Relaxed structures from a DFT study of an O vacancy holding one H in amorphous In-Ga-Zn oxide (In:Ga:Zn = 2:1:2)

They can include metastable forms and reference structures, such as a clean host or a free molecule. Learned potentials proposed many of the starting structures, and made any amorphous part.

A periodic cell (Ga14HIn28O90Zn28, charge +1), relaxed in r2SCAN:
161
Lattice="12.6937 0 0 0 12.6937 0 0 0 12.6937" pbc="T T T"
Zn 12.216 4.321 0.122
O 9.992 0.373 0.194
In 10.51 9.199 0.198
Zn 6.815 10.068 0.292
O 8.799 10.575 0.353
O 3.925 6.41 0.507
Ga 5.708 6.687 0.542
O 6.955 8.198 0.603
O 0.388 12.535 0.566
O 2.776 1.769 1.215
In 2.712 4.792 1.153
In 1.198 10.668 1.348
Ga 4.602 2.078 1.352
O 5.759 11.312 1.389
In 11.561 1.133 1.492
Ga 9.073 11.98 1.537
O 4.637 3.897 1.566
In 8.095 2.804 1.74
In 12.139 7.202 1.727
O 2.767 9.216 1.68
O 10.06 7.891 1.826
O 12.088 9.663 1.782
O 11.837 5.031 1.852
O 7.937 0.741 2.048
O 1.51 6.512 2.073
In 8.208 7.119 2.08
O 6.27 6.289 2.263
O 10.089 2.619 2.422
In 4.062 10.689 2.501
O 5.199 1.056 2.741
O 10.578 12.166 2.7
Ga 2.604 7.797 2.82
Ga 6.501 12.339 2.853
O 2.105 3.846 2.967
H 5.032 9.087 3.011
O 2.208 11.616 2.98
In 1.93 1.716 3.081
Ga 10.644 4.269 3.057
O 8.04 11.24 3.067
O 9.3 5.564 3.242
O 12.626 1.518 3.255
O 7.215 3.722 3.278
In 5.323 4.704 3.39
Zn 11.366 10.428 3.444
In 0.803 5.234 3.724
O 3.8 6.653 3.77
O 12.162 7.037 3.824
O 7.743 8.137 3.869
In 9.292 0.549 4.016
In 5.702 7.729 4.005
Zn 10.224 7.282 4.103
O 5.189 11.514 4.145
O 1.95 8.633 4.407
O 11.827 4.119 4.562
O 10.324 9.181 4.625
In 8.423 9.952 4.627
O 7.283 0.871 4.743
In 4.726 0.848 4.8
O 4.982 3.057 4.79
Zn 1.818 10.859 4.767
O 2.668 1.026 4.897
Zn 6.95 2.771 4.916
Zn 12.04 2.048 5.031
Zn 8.187 5.399 4.954
O 6.281 5.88 5.006
Zn 0.022 8.515 5.053
O 12.559 10.578 5.057
O 10.129 1.974 5.208
O 9.45 11.819 5.609
O 1.245 5.821 5.701
O 9.828 6.172 5.767
In 2.973 7.343 5.801
O 4.93 8.332 5.997
O 7.109 10.475 6.144
O 7.957 3.799 6.225
Zn 4.119 3.827 6.287
In 11.782 5.427 6.315
O 2.954 10.896 6.315
In 4.984 10.56 6.38
O 0.105 1.014 6.535
Ga 1.852 1.522 6.484
O 2.175 3.331 6.464
Ga 9.503 2.844 6.636
O 11.919 7.628 6.613
In 11.197 11.181 6.636
In 7.561 12.569 6.576
O 5.391 0.105 6.667
Zn 6.117 6.859 6.732
O 3.67 5.666 7.002
In 9.934 7.705 7.204
O 7.838 7.807 7.205
Ga 1.902 4.931 7.342
O 10.784 3.855 7.432
O 1.981 8.241 7.456
O 8.455 1.703 7.752
O 5.06 2.995 7.784
O 9.988 9.719 7.857
Zn 2.015 10.307 7.895
O 2.521 0.991 8.119
Zn 4.476 1.081 8.079
In 7.771 9.718 8.103
O 0.137 10.837 8.13
In 7.012 3.5 8.2
O 0.349 5.571 8.214
O 6.405 5.596 8.189
Zn 0.314 7.577 8.189
Zn 0.127 0.151 8.436
O 10.851 12.51 8.368
O 5.783 10.537 8.509
O 8.056 11.846 8.492
Ga 9.397 0.66 9.029
O 9.862 6.486 9.04
Zn 7.852 6.623 8.982
O 2.63 4.418 9.136
In 4.579 5.141 9.125
Zn 2.862 7.906 9.089
Zn 2.122 2.477 9.329
Zn 11.354 10.043 9.301
In 10.387 4.274 9.421
O 3.089 9.851 9.507
O 8.324 4.184 9.643
O 5.544 0.795 9.686
O 0.312 3.138 9.737
O 12.038 8.222 9.729
O 4.453 7.118 9.803
O 7.231 8.419 9.791
Ga 6.713 12.09 9.799
In 5.26 9.228 10.045
O 10.344 2.101 10.111
In 0.971 5.103 10.335
O 5.586 3.713 10.399
O 0.41 0.429 10.468
O 8.357 0.342 10.612
O 1.806 7.07 10.595
Ga 10.869 7.044 10.661
Ga 12.093 1.972 10.774
O 3.098 1.971 10.923
Ga 4.928 2.085 10.888
O 11.487 5.257 10.944
O 10.924 10.6 11.154
Zn 7.237 4.287 11.305
Zn 0.639 8.431 11.286
O 6.277 11.046 11.262
Zn 2.965 10.306 11.404
Zn 7.72 7.649 11.507
O 9.549 7.957 11.504
Zn 12.501 11.611 11.546
Zn 9.39 11.685 11.488
Zn 3.448 7.332 11.633
Zn 9.187 1.8 11.747
O 6.756 6.018 11.892
O 4.39 9.013 11.9
O 1.073 10.15 11.94
In 2.02 0.788 12.222
O 1.379 4.586 12.32
O 11.988 7.628 12.402
Zn 5.131 12.203 12.419
O 5.47 1.45 12.543
O 11.995 2.426 12.547
O 8.31 3.265 12.501
O 3.243 11.828 12.559

A periodic cell (Ga14HIn28O90Zn28, charge +1), relaxed in HSE06:
161
Lattice="12.6937 0 0 0 12.6937 0 0 0 12.6937" pbc="T T T"
Zn 12.229 4.318 0.12
O 10.008 0.397 0.227
In 10.521 9.204 0.189
Zn 6.822 10.093 0.292
O 8.817 10.602 0.359
O 3.963 6.391 0.463
Ga 5.741 6.674 0.535
O 6.951 8.218 0.62
O 0.4 12.544 0.559
In 2.71 4.843 1.151
O 2.79 1.727 1.279
In 1.202 10.654 1.348
Ga 4.603 2.08 1.4
O 5.757 11.319 1.407
In 11.576 1.142 1.502
O 4.596 3.896 1.613
Ga 9.083 11.993 1.556
In 8.139 2.784 1.745
In 12.121 7.214 1.72
O 2.779 9.207 1.67
O 11.837 5.062 1.835
O 10.05 7.902 1.799
O 12.085 9.671 1.77
O 7.957 0.74 2.081
O 1.498 6.538 2.063
In 8.21 7.138 2.083
O 6.289 6.276 2.253
O 10.13 2.666 2.372
In 4.063 10.671 2.503
O 10.579 12.174 2.72
O 5.236 1.071 2.778
Ga 2.603 7.803 2.817
O 2.059 3.898 2.937
Ga 6.507 12.338 2.875
Ga 10.655 4.299 3.04
H 5.032 9.071 2.981
O 2.208 11.55 2.979
In 1.924 1.814 3.116
O 8.047 11.242 3.082
O 9.306 5.584 3.238
O 12.64 1.523 3.251
O 7.235 3.703 3.261
In 5.359 4.685 3.39
Zn 11.352 10.41 3.44
In 0.784 5.276 3.72
O 3.791 6.646 3.742
O 12.147 7.053 3.809
O 7.715 8.133 3.858
In 5.685 7.701 3.972
In 9.286 0.479 4.066
Zn 10.218 7.282 4.129
O 5.175 11.506 4.139
O 1.941 8.606 4.407
O 11.822 4.143 4.553
O 10.284 9.187 4.621
In 8.39 9.933 4.624
In 4.706 0.824 4.808
O 7.299 0.835 4.766
O 4.994 3.045 4.799
Zn 1.793 10.824 4.759
O 2.665 1.059 4.888
Zn 6.953 2.729 4.882
Zn 8.189 5.382 4.934
Zn 12.044 2.036 5.027
O 6.281 5.862 4.99
Zn 0.026 8.489 5.071
O 12.53 10.542 5.063
O 10.134 1.959 5.172
O 1.228 5.829 5.692
O 9.437 11.793 5.653
O 9.815 6.167 5.782
In 2.97 7.328 5.785
O 4.914 8.297 5.924
O 7.098 10.484 6.115
O 7.971 3.769 6.192
Zn 4.142 3.826 6.298
In 11.773 5.421 6.316
In 4.956 10.505 6.334
O 2.937 10.878 6.292
O 2.197 3.35 6.442
Ga 1.884 1.545 6.501
O 0.134 1.07 6.565
Ga 9.517 2.821 6.606
O 11.876 7.614 6.621
In 11.151 11.081 6.637
In 7.53 12.542 6.605
O 5.384 0.108 6.663
Zn 6.105 6.857 6.711
O 3.67 5.672 6.986
In 9.898 7.678 7.233
O 7.814 7.816 7.212
Ga 1.909 4.934 7.332
O 10.758 3.86 7.428
O 1.973 8.216 7.439
O 8.479 1.679 7.724
O 5.1 3.038 7.822
O 9.942 9.688 7.872
Zn 2.002 10.294 7.878
O 2.602 1.036 8.109
Zn 4.547 1.097 8.102
In 7.05 3.541 8.139
In 7.702 9.727 8.097
O 0.099 10.813 8.103
O 0.349 5.553 8.195
O 6.411 5.602 8.194
Zn 0.306 7.556 8.173
O 5.661 10.275 8.326
O 10.807 12.459 8.348
Zn 0.065 0.13 8.4
O 7.93 11.834 8.544
Ga 9.445 0.717 9.014
Zn 7.792 6.703 8.994
O 2.637 4.429 9.121
In 4.586 5.129 9.128
O 9.804 6.471 9.062
Zn 2.852 7.905 9.081
Zn 2.152 2.474 9.342
Zn 11.326 10.017 9.304
In 10.351 4.294 9.406
O 3.021 9.841 9.513
O 5.589 0.879 9.744
O 0.36 3.147 9.748
O 8.311 4.069 9.651
O 12.027 8.2 9.719
O 4.452 7.108 9.777
O 7.227 8.457 9.827
In 5.232 9.226 10.003
Ga 6.843 12.282 9.981
O 10.396 2.121 10.077
In 0.985 5.1 10.329
O 0.395 0.424 10.425
O 5.495 3.791 10.517
O 8.466 0.388 10.623
O 1.807 7.059 10.591
Ga 10.864 7.038 10.664
Ga 12.138 1.982 10.761
Ga 4.899 2.138 10.945
O 11.483 5.254 10.909
O 3.078 1.955 10.962
O 10.964 10.6 11.163
Zn 7.226 4.279 11.307
Zn 0.63 8.415 11.278
O 6.277 11.103 11.255
Zn 2.959 10.299 11.402
Zn 7.738 7.696 11.535
O 9.568 7.99 11.487
Zn 12.558 11.606 11.524
Zn 9.475 11.717 11.529
Zn 3.479 7.327 11.6
Zn 9.311 1.871 11.765
O 6.843 6.028 11.927
O 4.407 9.024 11.857
O 1.078 10.127 11.961
In 2.044 0.783 12.276
O 1.388 4.589 12.319
O 11.981 7.622 12.402
Zn 5.111 12.211 12.449
O 11.95 2.429 12.528
O 8.29 3.24 12.51
O 5.442 1.459 12.579
O 3.236 11.817 12.561

A periodic cell (Ga14In28O91Zn28), relaxed in r2SCAN:
161
Lattice="12.6937 0 0 0 12.6937 0 0 0 12.6937" pbc="T T T"
Zn 12.245 4.357 0.137
O 9.996 0.375 0.207
In 10.497 9.185 0.234
Zn 6.805 10.033 0.325
O 8.8 10.573 0.391
O 3.956 6.434 0.549
O 0.375 12.616 0.538
Ga 5.741 6.699 0.6
O 7.02 8.173 0.611
O 2.806 1.741 1.194
In 2.742 4.804 1.192
Ga 4.624 2.081 1.347
In 1.078 10.758 1.342
O 5.767 11.316 1.365
In 11.546 1.181 1.498
O 2.481 9.281 1.516
O 4.658 3.893 1.579
Ga 9.084 11.992 1.561
In 12.288 7.262 1.741
In 8.115 2.833 1.783
O 12.001 9.73 1.789
O 11.916 5.093 1.857
O 10.119 7.851 1.869
O 7.957 0.758 2.089
O 1.655 6.554 2.131
In 8.252 7.098 2.103
O 6.348 6.218 2.274
O 10.133 2.676 2.404
In 3.993 10.662 2.355
O 5.224 1.064 2.74
Ga 2.871 7.884 2.745
O 10.578 12.19 2.729
O 4.586 8.728 2.793
Ga 6.479 12.308 2.839
O 2.083 3.775 2.943
O 2.197 11.69 2.966
In 1.947 1.611 3.051
Ga 10.732 4.308 3.051
O 8.039 11.252 3.087
O 12.637 1.489 3.255
O 7.215 3.719 3.324
O 9.349 5.548 3.256
In 5.29 4.698 3.445
Zn 11.352 10.442 3.494
In 0.931 5.268 3.746
O 12.242 7.064 3.828
O 7.738 8.162 3.847
O 3.836 6.378 3.902
In 9.282 0.554 4.045
In 5.739 7.638 4.039
Zn 10.303 7.296 4.071
O 5.167 11.488 4.102
O 2.066 8.622 4.388
O 11.906 4.141 4.556
In 8.423 9.948 4.631
O 10.321 9.182 4.673
Zn 1.883 10.833 4.733
In 4.751 0.832 4.796
O 7.294 0.891 4.797
O 4.995 3.035 4.833
O 2.696 1.048 4.912
Zn 12.066 2.077 5.012
Zn 6.96 2.794 4.976
Zn 8.259 5.377 4.962
O 6.376 5.847 5.067
Zn 0.159 8.505 5.051
O 12.604 10.561 5.055
O 10.149 1.999 5.201
O 9.476 11.825 5.629
O 1.284 5.817 5.742
O 9.899 6.185 5.754
In 3.039 7.307 5.785
O 4.983 8.319 6.02
O 7.13 10.478 6.157
Zn 4.155 3.827 6.332
O 8.002 3.808 6.273
In 11.839 5.439 6.316
In 5.005 10.544 6.309
O 2.978 10.901 6.314
O 0.119 1.039 6.529
Ga 1.87 1.537 6.485
O 2.211 3.34 6.544
O 11.986 7.652 6.605
In 11.235 11.18 6.636
In 7.577 12.57 6.603
O 5.398 0.075 6.669
Ga 9.543 2.844 6.655
Zn 6.179 6.854 6.754
O 3.718 5.663 7.063
In 9.992 7.74 7.161
O 7.897 7.81 7.211
O 10.835 3.863 7.433
Ga 1.945 4.956 7.393
O 2.04 8.233 7.456
O 8.496 1.708 7.778
O 5.114 2.955 7.791
O 10.023 9.735 7.861
Zn 2.063 10.303 7.901
O 2.517 0.989 8.131
Zn 4.483 1.059 8.077
In 7.801 9.713 8.113
O 0.178 10.848 8.13
In 7.047 3.508 8.246
O 6.443 5.606 8.225
Zn 0.355 7.611 8.195
O 0.39 5.603 8.25
Zn 0.174 0.164 8.431
O 10.894 12.509 8.389
O 5.826 10.557 8.535
O 8.104 11.842 8.501
Ga 9.435 0.66 9.047
O 9.931 6.516 9.019
Zn 7.926 6.617 8.984
Zn 2.887 7.917 9.113
O 2.675 4.448 9.193
In 4.622 5.18 9.172
Zn 2.145 2.508 9.322
Zn 11.376 10.081 9.311
In 10.445 4.304 9.419
O 3.124 9.858 9.532
O 5.546 0.765 9.692
O 0.34 3.185 9.75
O 8.379 4.245 9.663
O 12.073 8.259 9.736
O 7.262 8.414 9.794
Ga 6.72 12.061 9.772
O 4.477 7.147 9.852
O 10.368 2.126 10.108
In 5.288 9.243 10.066
O 5.661 3.698 10.372
In 1.012 5.147 10.371
O 0.432 0.479 10.466
O 8.372 0.366 10.612
O 1.834 7.12 10.642
Ga 10.909 7.075 10.652
Ga 12.114 2.018 10.779
O 3.135 1.997 10.908
Ga 4.966 2.087 10.876
O 11.526 5.296 10.955
O 10.889 10.615 11.156
Zn 7.278 4.306 11.334
Zn 0.665 8.509 11.297
O 6.349 11.043 11.27
Zn 7.732 7.619 11.505
O 9.57 7.919 11.535
Zn 2.961 10.297 11.454
Zn 9.339 11.678 11.511
Zn 12.438 11.681 11.517
Zn 3.471 7.38 11.693
Zn 9.216 1.815 11.758
O 6.713 6.022 11.881
O 4.436 9.055 11.936
O 1.039 10.266 11.873
In 2.06 0.785 12.186
O 1.414 4.604 12.343
O 12.037 7.685 12.428
Zn 5.196 12.223 12.386
O 5.51 1.472 12.537
O 11.941 2.48 12.541
O 8.326 3.267 12.532
O 3.309 11.861 12.528

A periodic cell (Ga14HIn28O90Zn28, net moment 1 μB), relaxed in r2SCAN:
161
Lattice="12.6937 0 0 0 12.6937 0 0 0 12.6937" pbc="T T T"
O 10.053 0.381 0.131
Zn 12.192 4.481 0.113
In 10.475 9.081 0.291
Zn 6.889 10.034 0.332
Ga 5.612 6.613 0.43
O 6.879 8.132 0.423
O 8.811 10.601 0.409
O 0.418 12.616 0.582
In 2.764 4.577 1.083
In 1.466 10.734 1.069
O 2.804 1.833 1.158
O 2.161 8.688 1.186
In 11.593 1.271 1.4
Ga 4.656 2.039 1.385
O 5.829 11.258 1.456
Ga 9.104 12.079 1.505
O 4.692 3.854 1.622
H 4.527 7.672 1.558
In 0.285 7.694 1.727
O 12.222 9.878 1.7
In 8.174 2.937 1.795
O 6.509 5.865 1.847
O 12.069 5.169 1.88
O 7.956 0.83 2.046
O 2 6.332 2.146
In 7.995 7.252 2.131
O 9.775 8.223 2.051
O 10.217 2.749 2.282
Ga 3.249 7.682 2.651
In 4.277 10.458 2.74
O 10.596 12.359 2.662
O 5.159 1.007 2.793
O 2.38 11.452 2.835
Ga 10.77 4.386 2.92
Ga 6.537 12.382 2.886
O 2.123 3.75 2.975
In 1.991 1.679 3.068
O 9.355 5.591 3.063
O 8.156 11.382 3.13
O 12.69 1.409 3.175
Zn 11.79 10.959 3.199
O 7.343 3.652 3.448
In 5.434 4.811 3.418
In 0.874 5.251 3.627
Zn 10.396 7.197 3.697
O 12.383 7.261 3.676
O 7.323 8.471 3.722
In 9.243 0.577 4.045
O 4.203 6.618 3.952
O 2.361 8.646 4.079
O 5.317 11.508 4.225
O 11.897 4.151 4.467
In 8.566 9.981 4.565
Zn 1.926 10.59 4.562
O 7.256 0.862 4.82
Zn 11.97 2.16 4.797
O 4.954 3.057 4.819
In 4.743 0.858 4.883
Zn 8.392 5.116 4.855
O 10.17 8.785 4.912
O 12.597 10.624 4.913
O 2.669 1.104 4.959
O 6.55 5.603 5.028
Zn 12.245 8.686 5.048
O 10.061 2.126 5.089
Zn 6.885 2.784 5.101
In 6.302 7.577 5.223
O 9.943 5.978 5.638
In 2.892 7.309 5.618
O 9.648 11.852 5.613
O 1.285 5.683 5.67
O 7.196 10.445 6.112
O 3.009 10.876 6.117
O 12.665 0.974 6.239
In 11.861 5.357 6.315
O 7.933 3.715 6.446
Zn 4.171 3.756 6.413
O 4.781 8.347 6.395
In 5.032 10.576 6.434
Ga 1.722 1.462 6.51
O 11.935 7.535 6.568
In 11.569 11.794 6.553
In 7.627 12.525 6.626
O 5.397 0.01 6.719
Ga 9.517 2.796 6.682
O 3.693 5.647 6.786
In 9.854 7.704 6.841
O 2.213 3.207 7.025
O 7.698 7.742 6.959
O 10.88 3.768 7.423
Ga 2.031 5.039 7.445
O 1.997 8.145 7.416
Zn 2.079 10.172 7.616
O 8.665 1.48 7.692
O 5.07 2.663 7.72
Zn 5.009 6.807 7.687
O 9.864 9.503 7.916
O 0.264 10.825 7.955
O 2.344 0.76 8.131
Zn 4.374 0.862 8.141
Zn 0.263 7.645 8.149
In 7.789 9.643 8.067
O 0.448 5.633 8.241
In 6.804 3.533 8.336
O 6.184 5.534 8.54
O 5.835 10.545 8.532
O 8.122 11.759 8.538
O 10.996 12.289 8.6
Zn 7.748 6.628 8.7
Zn 0.74 12.463 8.842
O 9.723 6.417 8.862
Ga 9.504 0.547 9.059
Zn 2.303 2.708 9.165
Zn 11.166 10.194 9.165
O 2.858 4.726 9.314
Zn 2.667 8.038 9.261
O 3.096 9.984 9.294
In 10.35 4.255 9.362
O 4.444 7.354 9.462
O 5.464 0.607 9.738
O 0.469 3.207 9.702
O 8.334 3.958 9.654
O 11.921 8.281 9.656
O 7.202 8.366 9.694
Ga 6.753 12.011 9.806
O 10.425 2.075 10.061
In 5.247 9.258 10.067
In 4.672 5.424 10.31
In 1.012 5.211 10.352
Ga 10.695 7.053 10.373
O 5.679 3.544 10.497
O 8.374 0.341 10.615
O 0.437 0.46 10.61
Ga 12.178 2.078 10.693
O 3.121 1.979 10.79
O 11.468 5.351 10.817
O 1.742 7.233 10.755
Ga 4.95 1.937 10.916
Zn 2.854 10.498 11.098
Zn 0.386 8.565 11.235
O 10.859 10.534 11.166
Zn 7.357 4.278 11.33
O 6.31 10.973 11.294
Zn 7.702 7.579 11.38
O 6.51 6.007 11.529
Zn 9.34 11.633 11.49
O 9.55 7.782 11.568
Zn 9.248 1.826 11.698
O 0.997 10.307 11.685
Zn 12.281 11.7 11.693
O 4.176 9.155 11.818
In 2.004 0.891 12.162
O 1.362 4.589 12.305
Zn 2.972 7.727 12.285
O 3.974 5.989 12.4
O 11.973 2.565 12.457
O 8.384 3.271 12.532
O 3.146 11.849 12.46
Zn 5.074 12.041 12.486
O 5.432 1.305 12.581
O 12.047 7.7 12.607

A periodic cell (Ga14HIn28O90Zn28, net moment 1 μB), relaxed in HSE06:
161
Lattice="12.6937 0 0 0 12.6937 0 0 0 12.6937" pbc="T T T"
O 10.054 0.39 0.147
Zn 12.234 4.449 0.149
In 10.465 9.066 0.282
Zn 6.896 10.048 0.325
Ga 5.631 6.614 0.412
O 6.873 8.14 0.421
O 8.82 10.608 0.422
O 0.425 12.615 0.583
In 2.764 4.627 1.088
In 1.48 10.739 1.066
O 2.803 1.796 1.196
O 2.173 8.703 1.184
In 11.596 1.272 1.396
Ga 4.645 2.045 1.401
O 5.842 11.266 1.463
Ga 9.12 12.078 1.521
O 4.657 3.86 1.639
H 4.528 7.717 1.58
In 0.312 7.757 1.737
O 12.24 9.897 1.711
In 8.193 2.898 1.797
O 12.061 5.162 1.893
O 6.494 5.889 1.852
O 9.735 8.233 2.027
O 7.973 0.813 2.06
O 1.984 6.355 2.141
In 7.965 7.27 2.143
O 10.23 2.772 2.255
Ga 3.256 7.669 2.664
In 4.308 10.45 2.738
O 10.604 12.371 2.673
O 5.196 1.028 2.799
O 2.407 11.393 2.827
Ga 10.758 4.397 2.925
Ga 6.554 12.386 2.898
O 2.086 3.795 2.95
In 1.971 1.752 3.084
O 9.358 5.612 3.086
O 8.174 11.376 3.148
O 12.69 1.427 3.162
Zn 11.815 10.983 3.205
O 7.336 3.651 3.41
In 5.442 4.81 3.412
In 0.843 5.285 3.617
Zn 10.396 7.227 3.648
O 12.371 7.287 3.655
O 7.31 8.471 3.739
O 4.19 6.582 3.95
In 9.259 0.535 4.078
O 2.36 8.606 4.088
O 5.325 11.521 4.215
O 11.886 4.167 4.47
In 8.553 9.974 4.577
Zn 1.937 10.548 4.552
O 7.283 0.847 4.823
Zn 11.958 2.171 4.784
O 4.96 3.045 4.819
In 4.732 0.851 4.864
O 2.669 1.137 4.944
Zn 8.395 5.12 4.864
O 10.139 8.766 4.913
O 12.601 10.618 4.921
O 6.554 5.604 5.011
O 10.051 2.123 5.072
Zn 6.896 2.77 5.06
Zn 12.215 8.686 5.059
In 6.301 7.564 5.229
In 2.89 7.287 5.617
O 9.682 11.835 5.631
O 1.266 5.685 5.659
O 9.928 5.954 5.691
O 7.196 10.457 6.111
O 3.029 10.85 6.104
O 12.676 0.99 6.227
In 11.846 5.352 6.319
Zn 4.168 3.743 6.408
O 7.923 3.685 6.439
O 4.781 8.331 6.377
In 5.038 10.575 6.431
Ga 1.73 1.473 6.508
O 11.909 7.526 6.57
In 11.602 11.821 6.565
In 7.62 12.524 6.629
O 5.398 0.017 6.694
Ga 9.516 2.786 6.672
O 3.677 5.638 6.783
In 9.832 7.694 6.836
O 2.214 3.213 7.02
O 7.68 7.756 6.951
O 10.865 3.761 7.429
Ga 2.019 5.035 7.439
O 1.996 8.122 7.422
Zn 2.087 10.144 7.598
O 8.695 1.449 7.668
O 5.077 2.682 7.736
Zn 4.98 6.8 7.689
O 9.825 9.453 7.95
O 0.295 10.863 7.942
O 2.377 0.778 8.116
Zn 4.412 0.87 8.135
Zn 0.251 7.627 8.139
In 7.77 9.648 8.066
O 0.443 5.62 8.231
In 6.801 3.562 8.316
O 6.179 5.541 8.541
O 5.816 10.526 8.508
O 8.088 11.758 8.535
O 10.966 12.24 8.596
Zn 7.724 6.662 8.693
O 9.687 6.398 8.866
Zn 0.839 12.449 8.861
Ga 9.511 0.538 9.049
Zn 2.315 2.725 9.181
Zn 11.13 10.192 9.168
O 2.851 4.741 9.321
Zn 2.671 8.039 9.271
O 3.087 9.986 9.292
In 10.323 4.251 9.354
O 4.446 7.352 9.466
O 8.322 3.903 9.649
O 11.912 8.276 9.65
O 5.48 0.624 9.749
O 0.485 3.207 9.715
O 7.19 8.384 9.7
Ga 6.768 12.033 9.829
In 5.24 9.264 10.047
O 10.441 2.065 10.057
In 4.668 5.432 10.314
Ga 10.68 7.045 10.343
In 1.001 5.212 10.35
O 5.645 3.561 10.516
O 8.399 0.325 10.606
O 0.452 0.456 10.608
Ga 12.19 2.072 10.685
O 3.114 1.961 10.803
O 11.461 5.351 10.773
O 1.731 7.233 10.756
Ga 4.94 1.946 10.924
Zn 2.854 10.485 11.104
Zn 0.364 8.553 11.238
O 10.87 10.528 11.183
Zn 7.344 4.257 11.325
O 6.305 10.986 11.29
Zn 7.707 7.59 11.381
O 6.526 6.005 11.524
Zn 9.365 11.639 11.515
O 9.558 7.777 11.556
Zn 9.253 1.824 11.686
O 1.005 10.29 11.695
Zn 12.307 11.688 11.689
O 4.186 9.152 11.793
In 2.01 0.888 12.184
O 1.381 4.601 12.301
Zn 2.974 7.739 12.287
O 3.99 6.01 12.405
O 12.002 2.548 12.455
O 8.35 3.236 12.536
O 3.146 11.852 12.451
Zn 5.073 12.054 12.501
O 5.41 1.319 12.59
O 12.047 7.718 12.643

A periodic cell (Ga14HIn28O90Zn28, charge -1), relaxed in r2SCAN:
161
Lattice="12.6937 0 0 0 12.6937 0 0 0 12.6937" pbc="T T T"
Zn 12.154 4.455 0.101
O 10.042 0.404 0.168
In 10.498 9.121 0.305
O 6.901 8.143 0.435
Zn 6.892 10.042 0.361
O 8.824 10.614 0.401
Ga 5.557 6.646 0.453
O 0.416 12.633 0.532
O 2.807 1.776 1.126
In 2.76 4.602 1.082
In 1.406 10.735 1.125
O 2.053 8.648 1.176
Ga 4.639 2.037 1.346
H 4.448 7.506 1.423
O 5.789 11.249 1.444
In 11.606 1.242 1.451
Ga 9.105 12.075 1.526
O 4.685 3.854 1.59
In 0.201 7.525 1.691
O 12.169 9.841 1.713
In 8.213 2.93 1.805
O 6.528 5.846 1.823
O 12.064 5.157 1.866
O 9.823 8.189 2.038
O 7.97 0.839 2.068
In 8.06 7.197 2.063
O 2.011 6.336 2.207
O 10.243 2.752 2.321
Ga 3.118 7.883 2.682
O 10.585 12.31 2.7
O 5.206 1.074 2.77
In 4.288 10.348 2.817
Ga 6.496 12.373 2.824
O 2.108 3.672 2.927
O 2.319 11.524 2.862
In 1.995 1.554 3.027
Ga 10.787 4.398 2.969
O 9.364 5.602 3.096
O 8.105 11.374 3.104
O 12.687 1.387 3.248
Zn 11.653 10.789 3.286
In 5.518 4.717 3.353
O 7.391 3.646 3.459
O 7.306 8.462 3.602
In 0.917 5.179 3.653
O 12.33 7.135 3.652
Zn 10.38 7.27 3.773
O 4.107 6.799 3.949
In 9.224 0.578 4.057
O 5.321 11.572 4.201
O 1.961 8.64 4.253
O 11.919 4.121 4.503
In 8.429 9.967 4.56
Zn 1.878 10.72 4.607
O 4.993 3.119 4.798
In 5.904 7.635 4.774
In 4.812 0.907 4.86
O 7.264 0.942 4.869
O 2.738 1.112 4.931
Zn 12.042 2.071 4.948
Zn 8.366 5.265 4.913
O 10.145 8.919 4.894
O 6.496 5.71 4.958
Zn -0.001 8.538 4.97
O 12.527 10.571 4.979
O 10.121 2.042 5.161
Zn 6.923 2.849 5.155
O 9.987 6.059 5.624
O 9.478 11.818 5.604
O 1.304 5.708 5.684
In 2.836 7.382 5.704
O 7.124 10.463 6.135
O 2.96 10.876 6.18
In 11.885 5.383 6.311
O 8.008 3.838 6.417
Zn 4.256 3.855 6.407
O 4.8 8.388 6.358
O 0.115 1.078 6.487
Ga 1.871 1.548 6.5
O 11.997 7.589 6.537
In 4.987 10.605 6.494
In 11.207 11.204 6.636
In 7.576 12.559 6.638
O 5.382 0.027 6.719
Ga 9.533 2.823 6.678
O 3.739 5.737 6.803
In 9.93 7.809 6.788
O 2.34 3.299 6.955
O 7.847 7.812 7.045
O 10.892 3.805 7.421
Ga 2.087 5.07 7.468
O 1.972 8.215 7.471
O 5.224 2.7 7.614
Zn 5.186 6.864 7.609
O 8.559 1.605 7.738
Zn 1.998 10.29 7.729
O 10.04 9.711 7.812
O 2.442 0.881 8.146
Zn 4.42 0.957 8.129
In 7.829 9.683 8.052
O 0.158 10.824 8.051
Zn 0.262 7.636 8.175
O 0.478 5.64 8.251
Zn 0.269 0.139 8.435
In 6.904 3.557 8.355
O 10.948 12.458 8.445
O 6.282 5.574 8.525
O 8.139 11.79 8.531
O 5.854 10.583 8.563
Zn 7.86 6.671 8.707
O 9.831 6.463 8.91
Ga 9.475 0.638 9.045
Zn 2.311 2.684 9.174
O 2.89 4.72 9.305
Zn 2.737 8.053 9.252
O 3.13 10.001 9.309
Zn 11.317 10.124 9.284
In 10.401 4.301 9.365
O 4.522 7.383 9.393
O 5.512 0.664 9.719
O 0.486 3.227 9.719
O 8.39 4.045 9.696
O 11.962 8.253 9.711
O 7.272 8.444 9.718
Ga 6.753 12.022 9.805
O 10.434 2.121 10.067
In 5.284 9.274 10.087
In 4.717 5.454 10.267
In 1.063 5.212 10.37
O 0.42 0.485 10.475
O 5.731 3.565 10.46
Ga 10.749 7.041 10.488
O 8.391 0.377 10.614
Ga 12.188 2.091 10.711
O 1.798 7.23 10.742
O 3.158 2.051 10.833
Ga 4.99 1.97 10.915
O 11.504 5.327 10.877
Zn 2.856 10.491 11.109
O 10.875 10.579 11.161
Zn 0.47 8.546 11.272
O 6.319 10.997 11.304
Zn 7.374 4.329 11.355
Zn 7.701 7.6 11.393
O 6.502 6.045 11.546
Zn 9.356 11.68 11.502
O 9.55 7.807 11.605
Zn 12.354 11.733 11.582
Zn 9.284 1.858 11.717
O 1.002 10.301 11.726
O 4.18 9.134 11.819
In 2.01 0.877 12.093
O 1.332 4.615 12.333
O 3.959 5.911 12.318
Zn 3.013 7.69 12.314
O 3.144 11.854 12.439
O 11.949 2.541 12.479
O 8.399 3.3 12.544
O 12.022 7.677 12.549
Zn 5.06 12.047 12.489
O 5.469 1.312 12.568
